Relaxed surfaces of VWO5 (P-1)

Miller indices refer to the conventional cell with roughly a = 6.4 Å, b = 7.5 Å, c = 3.9 Å, alpha = 90.0°, beta = 90.6°, gamma = 73.1°. A slab's termination, or an adsorbate's site, needn't be the most stable one. Unless it was free, the lattice is the bulk crystal's, which may come from another functional.

A (001) slab with OH added as an adsorbate (1 H, 21 O, 4 V and 4 W atoms, net moment 3 μB), relaxed in r2SCAN+U with the first 12 atoms held:
30
Lattice="6.4482 0 0 2.1819 7.1663 0 0 0 22.6724" pbc="T T F"
O 6.259 5.881 5.949
O 5.191 2.383 6.054
V 5.13 2.367 7.615
W 6.35 5.875 7.633
O 8.058 5.358 7.91
O 4.175 0.623 7.978
O 0.605 1.787 7.973
O 3.18 2.879 8.034
O 5.279 4.334 8.039
O 4.275 6.586 8.009
W 2.227 1.28 8.464
V 3.401 4.841 8.524
O 5.244 2.264 10.042
O 3.335 4.843 10.108
O 6.242 5.952 10.129
O 2.161 1.323 10.182
V 5.164 2.351 11.624
W 6.417 5.894 11.898
O 5.351 4.16 11.996
O 1.65 5.399 12.039
O 4.27 0.72 12.093
O 3.272 2.853 12.072
O 4.297 6.628 12.075
O 6.847 1.869 12.175
W 2.178 1.293 12.434
V 3.469 4.809 12.46
O 6.185 5.852 13.799
O 3.442 4.833 14.03
O 2.215 1.296 14.12
H 5.422 5.851 14.386

A (001) slab with OH added as an adsorbate (1 H, 21 O, 4 V and 4 W atoms, net moment 3 μB), relaxed in r2SCAN+U with the first 12 atoms held:
30
Lattice="6.4482 0 0 2.1819 7.1663 0 0 0 22.6724" pbc="T T F"
O 6.259 5.881 5.949
O 5.191 2.383 6.054
V 5.13 2.367 7.615
W 6.35 5.875 7.633
O 8.058 5.358 7.91
O 4.175 0.623 7.978
O 0.605 1.787 7.973
O 3.18 2.879 8.034
O 5.279 4.334 8.039
O 4.275 6.586 8.009
W 2.227 1.28 8.464
V 3.401 4.841 8.524
O 5.205 2.294 9.973
O 3.325 4.844 10.109
O 2.163 1.295 10.186
O 6.278 5.944 10.158
V 5.078 2.331 11.559
W 6.373 5.85 11.925
O 4.14 0.656 12.044
O 3.194 2.912 12.102
O 5.277 4.247 12.062
O 1.637 5.253 12.062
O 4.205 6.519 12.101
O 6.878 1.809 12.192
W 2.141 1.276 12.437
V 3.408 4.812 12.439
O 6.258 5.965 13.844
O 3.363 4.823 13.996
O 2.238 1.227 14.128
H 5.739 6.497 14.455

A (001) slab with OH added as an adsorbate (1 H, 21 O, 4 V and 4 W atoms, net moment 3 μB), relaxed in r2SCAN+U with the first 12 atoms held:
30
Lattice="6.4482 0 0 2.1819 7.1663 0 0 0 22.6724" pbc="T T F"
O 6.259 5.881 5.949
O 5.191 2.383 6.054
V 5.13 2.367 7.615
W 6.35 5.875 7.633
O 8.058 5.358 7.91
O 4.175 0.623 7.978
O 0.605 1.787 7.973
O 3.18 2.879 8.034
O 5.279 4.334 8.039
O 4.275 6.586 8.009
W 2.227 1.28 8.464
V 3.401 4.841 8.524
O 5.209 2.302 9.979
O 3.33 4.842 10.108
O 2.164 1.297 10.187
O 6.267 5.954 10.151
V 5.077 2.335 11.566
W 6.368 5.857 11.917
O 4.153 0.659 12.035
O 1.639 5.277 12.039
O 3.199 2.917 12.102
O 5.276 4.26 12.065
O 4.193 6.529 12.098
O 6.877 1.819 12.207
W 2.138 1.281 12.438
V 3.392 4.824 12.433
O 6.267 5.979 13.836
O 3.343 4.834 13.99
O 2.259 1.233 14.128
H 5.828 6.57 14.454

A (001) slab with O added as an adsorbate (21 O, 4 V and 4 W atoms, net moment 2 μB), relaxed in r2SCAN+U with the first 12 atoms held:
29
Lattice="6.4482 0 0 2.1819 7.1663 0 0 0 22.6724" pbc="T T F"
O 6.259 5.881 5.949
O 5.191 2.383 6.054
V 5.13 2.367 7.615
W 6.35 5.875 7.633
O 8.058 5.358 7.91
O 4.175 0.623 7.978
O 0.605 1.787 7.973
O 3.18 2.879 8.034
O 5.279 4.334 8.039
O 4.275 6.586 8.009
W 2.227 1.28 8.464
V 3.401 4.841 8.524
O 5.211 2.307 9.967
O 3.307 4.886 10.112
O 6.334 5.934 10.097
O 2.164 1.276 10.186
V 5.088 2.357 11.55
W 6.346 5.9 11.878
O 4.137 0.683 12.027
O 5.26 4.275 12.026
O 3.191 2.939 12.073
O 1.629 5.322 12.117
O 6.877 1.814 12.178
O 4.295 6.523 12.193
W 2.146 1.311 12.463
V 3.398 4.808 12.461
O 6.414 5.93 13.839
O 3.369 4.771 14.012
O 2.225 1.36 14.144

A (001) slab with O added as an adsorbate (21 O, 4 V and 4 W atoms, net moment 4 μB), relaxed in r2SCAN+U with the first 12 atoms held:
29
Lattice="6.4482 0 0 2.1819 7.1663 0 0 0 22.6724" pbc="T T F"
O 6.259 5.881 5.949
O 5.191 2.383 6.054
V 5.13 2.367 7.615
W 6.35 5.875 7.633
O 8.058 5.358 7.91
O 4.175 0.623 7.978
O 0.605 1.787 7.973
O 3.18 2.879 8.034
O 5.279 4.334 8.039
O 4.275 6.586 8.009
W 2.227 1.28 8.464
V 3.401 4.841 8.524
O 5.185 2.308 9.976
O 3.292 4.903 10.113
O 6.399 5.93 10.063
O 2.163 1.261 10.186
V 5.066 2.365 11.563
W 6.2 5.962 11.797
O 5.32 4.291 12.043
O 4.158 0.686 12.077
O 3.187 2.903 12.08
O 8.043 5.416 12.13
O 6.852 1.849 12.196
O 4.332 6.576 12.205
W 2.123 1.372 12.488
V 3.468 4.79 12.6
O 7.285 5.658 13.394
O 2.2 1.382 14.17
O 3.465 4.736 14.16

A (001) slab with O added as an adsorbate (21 O, 4 V and 4 W atoms, net moment 4 μB), relaxed in r2SCAN+U with the first 12 atoms held:
29
Lattice="6.4482 0 0 2.1819 7.1663 0 0 0 22.6724" pbc="T T F"
O 6.259 5.881 5.949
O 5.191 2.383 6.054
V 5.13 2.367 7.615
W 6.35 5.875 7.633
O 8.058 5.358 7.91
O 4.175 0.623 7.978
O 0.605 1.787 7.973
O 3.18 2.879 8.034
O 5.279 4.334 8.039
O 4.275 6.586 8.009
W 2.227 1.28 8.464
V 3.401 4.841 8.524
O 5.163 2.312 10.004
O 3.355 4.858 10.112
O 6.346 5.963 10.117
O 2.135 1.271 10.183
V 5.032 2.283 11.59
W 6.276 5.767 11.868
O 4.013 0.629 11.979
O 1.521 4.947 11.968
O 3.165 2.849 12.127
O 6.809 1.72 12.181
O 5.257 4.201 12.176
O 4.219 6.425 12.183
W 2.076 1.21 12.475
V 3.238 4.723 12.46
O 6.827 6.456 13.563
O 3.143 4.768 14.011
O 2.142 1.261 14.156

A (001) slab with O added as an adsorbate (21 O, 4 V and 4 W atoms, net moment 2 μB), relaxed in r2SCAN+U with the first 12 atoms held:
29
Lattice="6.4482 0 0 2.1819 7.1663 0 0 0 22.6724" pbc="T T F"
O 6.259 5.881 5.949
O 5.191 2.383 6.054
V 5.13 2.367 7.615
W 6.35 5.875 7.633
O 8.058 5.358 7.91
O 4.175 0.623 7.978
O 0.605 1.787 7.973
O 3.18 2.879 8.034
O 5.279 4.334 8.039
O 4.275 6.586 8.009
W 2.227 1.28 8.464
V 3.401 4.841 8.524
O 5.121 2.251 10.064
O 3.407 4.839 10.112
O 6.345 6.024 10.117
O 2.086 1.285 10.181
V 4.985 2.186 11.644
O 7.876 4.731 11.703
O 4.002 0.719 11.949
W 6.123 5.647 11.872
O 5.141 4.029 12.14
O 4.163 6.414 12.098
O 6.69 1.665 12.178
O 3.08 2.786 12.155
V 3.028 4.667 12.329
W 2.022 1.157 12.442
O 6.738 6.119 13.421
O 2.87 4.877 13.867
O 2.071 1.149 14.121

A (001) slab with O2H added as an adsorbate (1 H, 22 O, 4 V and 4 W atoms, net moment 3 μB), relaxed in r2SCAN+U with the first 12 atoms held:
31
Lattice="6.4482 0 0 2.1819 7.1663 0 0 0 22.6724" pbc="T T F"
O 6.259 5.881 5.949
O 5.191 2.383 6.054
V 5.13 2.367 7.615
W 6.35 5.875 7.633
O 8.058 5.358 7.91
O 4.175 0.623 7.978
O 0.605 1.787 7.973
O 3.18 2.879 8.034
O 5.279 4.334 8.039
O 4.275 6.586 8.009
W 2.227 1.28 8.464
V 3.401 4.841 8.524
O 5.226 2.316 10.015
O 6.303 5.941 10.02
O 3.315 4.879 10.114
O 2.174 1.281 10.185
V 5.113 2.365 11.604
W 6.314 5.917 11.752
O 4.227 0.648 12.11
O 3.235 2.877 12.098
O 5.337 4.301 12.11
O 7.971 5.418 12.124
O 6.902 1.843 12.241
O 4.337 6.586 12.166
W 2.168 1.328 12.496
V 3.405 4.827 12.518
O 3.308 4.811 14.088
O 6.192 5.935 14.146
O 2.266 1.327 14.19
O 7.18 6.658 14.647
H 7.088 6.551 15.614

A (001) slab with O2H added as an adsorbate (1 H, 22 O, 4 V and 4 W atoms, net moment 3 μB), relaxed in r2SCAN+U with the first 12 atoms held:
31
Lattice="6.4482 0 0 2.1819 7.1663 0 0 0 22.6724" pbc="T T F"
O 6.259 5.881 5.949
O 5.191 2.383 6.054
V 5.13 2.367 7.615
W 6.35 5.875 7.633
O 8.058 5.358 7.91
O 4.175 0.623 7.978
O 0.605 1.787 7.973
O 3.18 2.879 8.034
O 5.279 4.334 8.039
O 4.275 6.586 8.009
W 2.227 1.28 8.464
V 3.401 4.841 8.524
O 5.18 2.322 10.013
O 3.339 4.838 10.11
O 6.278 5.939 10.104
O 2.158 1.299 10.186
V 5.047 2.342 11.597
W 6.293 5.865 11.873
O 4.108 0.65 12.042
O 8.061 5.328 12.007
O 3.172 2.924 12.124
O 5.254 4.283 12.12
O 4.199 6.525 12.105
O 6.85 1.817 12.2
V 3.311 4.845 12.448
W 2.112 1.291 12.464
O 6.265 5.958 13.86
O 3.248 4.851 14.003
O 2.191 1.274 14.15
O 7.094 6.912 14.515
H 6.611 7.011 15.348

A (001) slab with O2H added as an adsorbate (1 H, 22 O, 4 V and 4 W atoms, net moment 3 μB), relaxed in r2SCAN+U with the first 12 atoms held:
31
Lattice="6.4482 0 0 2.1819 7.1663 0 0 0 22.6724" pbc="T T F"
O 6.259 5.881 5.949
O 5.191 2.383 6.054
V 5.13 2.367 7.615
W 6.35 5.875 7.633
O 8.058 5.358 7.91
O 4.175 0.623 7.978
O 0.605 1.787 7.973
O 3.18 2.879 8.034
O 5.279 4.334 8.039
O 4.275 6.586 8.009
W 2.227 1.28 8.464
V 3.401 4.841 8.524
O 5.215 2.331 9.987
O 3.335 4.866 10.106
O 6.264 5.926 10.146
O 2.174 1.31 10.188
V 5.091 2.442 11.57
W 6.437 5.982 11.903
O 5.275 4.344 12.032
O 1.7 5.429 12.027
O 4.187 0.711 12.093
O 3.208 2.973 12.08
O 4.215 6.622 12.12
O 6.887 1.918 12.224
V 3.455 4.901 12.434
W 2.137 1.363 12.455
O 6.109 5.652 13.85
O 3.352 4.846 13.983
O 2.281 1.34 14.142
O 7.119 6.545 14.373
H 4.377 0.067 14.771

A (001) slab with O2H added as an adsorbate (1 H, 22 O, 4 V and 4 W atoms, net moment 5 μB), relaxed in r2SCAN+U with the first 12 atoms held:
31
Lattice="6.4482 0 0 2.1819 7.1663 0 0 0 22.6724" pbc="T T F"
O 6.259 5.881 5.949
O 5.191 2.383 6.054
V 5.13 2.367 7.615
W 6.35 5.875 7.633
O 8.058 5.358 7.91
O 4.175 0.623 7.978
O 0.605 1.787 7.973
O 3.18 2.879 8.034
O 5.279 4.334 8.039
O 4.275 6.586 8.009
W 2.227 1.28 8.464
V 3.401 4.841 8.524
O 5.21 2.311 10.017
O 6.285 5.943 10.03
O 3.313 4.876 10.117
O 2.177 1.283 10.184
V 5.1 2.358 11.607
W 6.308 5.918 11.763
O 4.232 0.637 12.12
O 3.22 2.876 12.1
O 5.32 4.302 12.102
O 7.964 5.387 12.104
O 4.306 6.587 12.14
O 6.89 1.849 12.236
W 2.148 1.323 12.496
V 3.394 4.831 12.46
O 3.393 4.858 14.055
O 2.245 1.304 14.183
O 6.433 6.024 14.152
H 4.74 5.383 14.706
O 5.613 5.693 15.12

A (001) slab with OH added as an adsorbate (1 H, 21 O, 4 V and 4 W atoms, net moment 3 μB), relaxed in r2SCAN+U with the first 12 atoms held:
30
Lattice="6.4482 0 0 2.1819 7.1663 0 0 0 22.6724" pbc="T T F"
O 6.259 5.881 5.949
O 5.191 2.383 6.054
V 5.13 2.367 7.615
W 6.35 5.875 7.633
O 8.058 5.358 7.91
O 4.175 0.623 7.978
O 0.605 1.787 7.973
O 3.18 2.879 8.034
O 5.279 4.334 8.039
O 4.275 6.586 8.009
W 2.227 1.28 8.464
V 3.401 4.841 8.524
O 6.289 5.913 9.955
O 3.282 4.917 10.114
O 2.215 1.267 10.183
O 5.068 2.36 10.317
W 6.251 5.931 11.671
V 5.165 2.41 11.963
O 4.131 0.564 12.112
O 6.985 1.824 12.145
O 3.053 3.048 12.136
O 7.921 5.419 12.147
O 4.244 6.544 12.121
O 5.266 4.417 12.176
W 2.193 1.341 12.497
V 3.304 4.856 12.465
O 5.016 2.334 13.808
O 3.229 4.926 14.015
O 2.225 1.296 14.19
H 4.42 2.119 14.526

A (001) slab with OH added as an adsorbate (1 H, 21 O, 4 V and 4 W atoms, net moment 3 μB), relaxed in r2SCAN+U with the first 12 atoms held:
30
Lattice="6.4482 0 0 2.1819 7.1663 0 0 0 22.6724" pbc="T T F"
O 6.259 5.881 5.949
O 5.191 2.383 6.054
V 5.13 2.367 7.615
W 6.35 5.875 7.633
O 8.058 5.358 7.91
O 4.175 0.623 7.978
O 0.605 1.787 7.973
O 3.18 2.879 8.034
O 5.279 4.334 8.039
O 4.275 6.586 8.009
W 2.227 1.28 8.464
V 3.401 4.841 8.524
O 6.332 5.934 9.959
O 3.271 4.916 10.111
O 2.204 1.248 10.178
O 5.044 2.402 10.404
W 6.233 5.889 11.678
V 5.273 2.233 12.008
O 6.865 1.554 12.113
O 2.861 2.969 12.136
O 5.312 4.313 12.071
O 4.153 0.633 12.171
O 7.867 5.473 12.221
O 4.342 6.541 12.156
W 2.228 1.316 12.543
V 3.333 4.846 12.501
O 5.007 2.489 13.786
O 3.347 4.838 14.072
O 2.182 1.311 14.228
H 4.508 3.121 14.319

A (001) slab with O added as an adsorbate (21 O, 4 V and 4 W atoms, net moment 2 μB), relaxed in r2SCAN+U with the first 12 atoms held:
29
Lattice="6.4482 0 0 2.1819 7.1663 0 0 0 22.6724" pbc="T T F"
O 6.259 5.881 5.949
O 5.191 2.383 6.054
V 5.13 2.367 7.615
W 6.35 5.875 7.633
O 8.058 5.358 7.91
O 4.175 0.623 7.978
O 0.605 1.787 7.973
O 3.18 2.879 8.034
O 5.279 4.334 8.039
O 4.275 6.586 8.009
W 2.227 1.28 8.464
V 3.401 4.841 8.524
O 6.315 5.933 9.978
O 5.209 2.325 10.085
O 3.291 4.906 10.114
O 2.185 1.263 10.184
V 5.066 2.396 11.69
W 6.253 5.929 11.697
O 4.176 0.629 12.137
O 3.191 2.909 12.102
O 5.286 4.36 12.124
O 6.93 1.85 12.179
O 7.878 5.441 12.205
O 4.318 6.59 12.197
W 2.181 1.339 12.528
V 3.34 4.862 12.552
O 5.483 2.232 13.793
O 3.291 4.827 14.112
O 2.232 1.363 14.214

A (001) slab with O added as an adsorbate (21 O, 4 V and 4 W atoms, net moment 6 μB), relaxed in r2SCAN+U with the first 12 atoms held:
29
Lattice="6.4482 0 0 2.1819 7.1663 0 0 0 22.6724" pbc="T T F"
O 6.259 5.881 5.949
O 5.191 2.383 6.054
V 5.13 2.367 7.615
W 6.35 5.875 7.633
O 8.058 5.358 7.91
O 4.175 0.623 7.978
O 0.605 1.787 7.973
O 3.18 2.879 8.034
O 5.279 4.334 8.039
O 4.275 6.586 8.009
W 2.227 1.28 8.464
V 3.401 4.841 8.524
O 6.324 5.938 9.976
O 5.211 2.324 10.076
O 3.294 4.902 10.114
O 2.178 1.262 10.187
V 5.077 2.383 11.677
W 6.271 5.93 11.696
O 4.206 0.625 12.148
O 3.191 2.892 12.094
O 5.312 4.348 12.12
O 6.915 1.84 12.229
O 7.89 5.434 12.203
O 4.326 6.586 12.2
W 2.181 1.332 12.532
V 3.361 4.849 12.547
O 5.476 2.311 13.872
O 3.312 4.807 14.109
O 2.266 1.351 14.217

A (001) slab with O2H added as an adsorbate (1 H, 22 O, 4 V and 4 W atoms, net moment 3 μB), relaxed in r2SCAN+U with the first 12 atoms held:
31
Lattice="6.4482 0 0 2.1819 7.1663 0 0 0 22.6724" pbc="T T F"
O 6.259 5.881 5.949
O 5.191 2.383 6.054
V 5.13 2.367 7.615
W 6.35 5.875 7.633
O 8.058 5.358 7.91
O 4.175 0.623 7.978
O 0.605 1.787 7.973
O 3.18 2.879 8.034
O 5.279 4.334 8.039
O 4.275 6.586 8.009
W 2.227 1.28 8.464
V 3.401 4.841 8.524
O 6.318 5.939 9.994
O 5.147 2.341 10.101
O 3.287 4.904 10.113
O 2.205 1.254 10.183
V 5.065 2.383 11.698
W 6.252 5.933 11.715
O 6.912 1.825 12.117
O 3.173 2.9 12.128
O 5.288 4.351 12.135
O 4.174 0.629 12.171
O 7.873 5.437 12.228
O 4.311 6.585 12.218
W 2.136 1.343 12.513
V 3.347 4.849 12.575
O 5.35 2.191 14.095
O 3.29 4.815 14.141
O 2.104 1.4 14.214
O 6.199 3.066 14.606
H 6.652 2.579 15.325

A (001) slab with O2H added as an adsorbate (1 H, 22 O, 4 V and 4 W atoms, net moment 3 μB), relaxed in r2SCAN+U with the first 12 atoms held:
31
Lattice="6.4482 0 0 2.1819 7.1663 0 0 0 22.6724" pbc="T T F"
O 6.259 5.881 5.949
O 5.191 2.383 6.054
V 5.13 2.367 7.615
W 6.35 5.875 7.633
O 8.058 5.358 7.91
O 4.175 0.623 7.978
O 0.605 1.787 7.973
O 3.18 2.879 8.034
O 5.279 4.334 8.039
O 4.275 6.586 8.009
W 2.227 1.28 8.464
V 3.401 4.841 8.524
O 6.312 5.928 9.979
O 5.134 2.341 10.14
O 3.286 4.879 10.114
O 2.211 1.279 10.183
V 5.072 2.372 11.737
W 6.254 5.921 11.7
O 6.916 1.836 12.145
O 4.299 6.577 12.133
O 4.186 0.601 12.189
O 3.191 2.885 12.211
O 5.292 4.349 12.171
O 7.877 5.416 12.198
W 2.134 1.315 12.522
V 3.346 4.86 12.567
O 5.474 2.313 14.134
O 3.276 4.95 14.132
O 2.108 1.247 14.216
O 4.541 2.517 15.046
H 5.022 2.464 15.895

A (001) slab with O2H added as an adsorbate (1 H, 22 O, 4 V and 4 W atoms, net moment 5 μB), relaxed in r2SCAN+U with the first 12 atoms held:
31
Lattice="6.4482 0 0 2.1819 7.1663 0 0 0 22.6724" pbc="T T F"
O 6.259 5.881 5.949
O 5.191 2.383 6.054
V 5.13 2.367 7.615
W 6.35 5.875 7.633
O 8.058 5.358 7.91
O 4.175 0.623 7.978
O 0.605 1.787 7.973
O 3.18 2.879 8.034
O 5.279 4.334 8.039
O 4.275 6.586 8.009
W 2.227 1.28 8.464
V 3.401 4.841 8.524
O 6.311 5.937 9.974
O 5.172 2.34 10.133
O 3.29 4.899 10.117
O 2.193 1.26 10.182
V 5.082 2.378 11.733
W 6.263 5.938 11.695
O 4.192 0.614 12.149
O 3.175 2.9 12.105
O 5.296 4.359 12.138
O 6.913 1.843 12.188
O 7.886 5.428 12.191
O 4.3 6.582 12.181
W 2.143 1.338 12.521
V 3.354 4.851 12.502
O 5.234 2.186 14.132
O 3.317 4.779 14.089
O 2.21 1.353 14.21
H 4.186 3.582 14.81
O 4.77 2.848 15.167

A (001) slab (20 O, 4 V and 4 W atoms, net moment 4 μB), relaxed in r2SCAN+U with the first 12 atoms held:
28
Lattice="6.4482 0 0 2.1819 7.1663 0 0 0 22.6724" pbc="T T F"
O 6.259 5.881 5.949
O 5.191 2.383 6.054
V 5.13 2.367 7.615
W 6.35 5.875 7.633
O 8.058 5.358 7.91
O 4.175 0.623 7.978
O 0.605 1.787 7.973
O 3.18 2.879 8.034
O 5.279 4.334 8.039
O 4.275 6.586 8.009
W 2.227 1.28 8.464
V 3.401 4.841 8.524
O 6.321 5.937 9.987
O 5.206 2.319 10.059
O 3.297 4.889 10.114
O 2.184 1.271 10.186
V 5.104 2.367 11.648
W 6.278 5.927 11.71
O 3.226 2.874 12.134
O 5.325 4.328 12.14
O 4.229 0.622 12.164
O 7.9 5.422 12.2
O 4.329 6.584 12.196
O 6.896 1.85 12.263
W 2.155 1.333 12.54
V 3.375 4.84 12.559
O 3.314 4.825 14.12
O 2.245 1.327 14.224
